Relaxed surfaces of Pb3CrO6 (P-1)

Miller indices refer to the conventional cell with roughly a = 7.4 Å, b = 5.8 Å, c = 8.7 Å, alpha = 90.3°, beta = 106.5°, gamma = 91.0°. A slab's termination, or an adsorbate's site, needn't be the most stable one. Unless it was free, the lattice is the bulk crystal's, which may come from another functional.

A (100) slab (4 Cr, 24 O and 12 Pb atoms), relaxed in r2SCAN:
40
Lattice="5.7918 0 0 0.1413 8.381 0 0 0 27.7416" pbc="T T F"
O 2.719 4.272 7.579
Pb 1.472 8.351 7.615
O 0.073 4.265 7.779
Cr 1.457 4.685 8.502
O 1.472 6.36 8.887
O 2.795 0.788 9.013
O 5.696 0.807 9.059
Pb 4.196 2.654 9.115
Pb 4.396 7.29 9.661
O 1.594 3.845 9.915
Pb 1.327 1.136 10.9
O 4.281 4.82 11.403
O 2.953 7.656 11.447
O 5.814 7.675 11.54
O 4.358 2.156 11.634
Pb 1.504 5.929 11.849
Cr 4.403 3.609 12.476
Pb 4.322 8.295 13.054
O 5.817 3.734 13.294
O 3.173 3.657 13.573
O 2.37 6.622 14.168
O 5.519 6.545 14.448
Pb 1.221 1.984 14.688
Cr 1.141 6.67 15.265
Pb 4.04 4.35 15.892
O 1.186 8.123 16.108
O 5.521 2.604 16.202
O 2.591 2.623 16.294
O 1.263 5.459 16.339
Pb 4.075 0.762 16.842
O 3.95 6.434 17.826
Pb 1.148 2.989 18.08
Pb 1.347 7.625 18.627
O 2.607 1.11 18.729
O 5.498 1.091 18.682
O 4.071 3.919 18.854
Cr 4.087 5.594 19.24
O 5.471 6.014 19.963
Pb 4.072 1.928 20.127
O 2.825 6.007 20.162
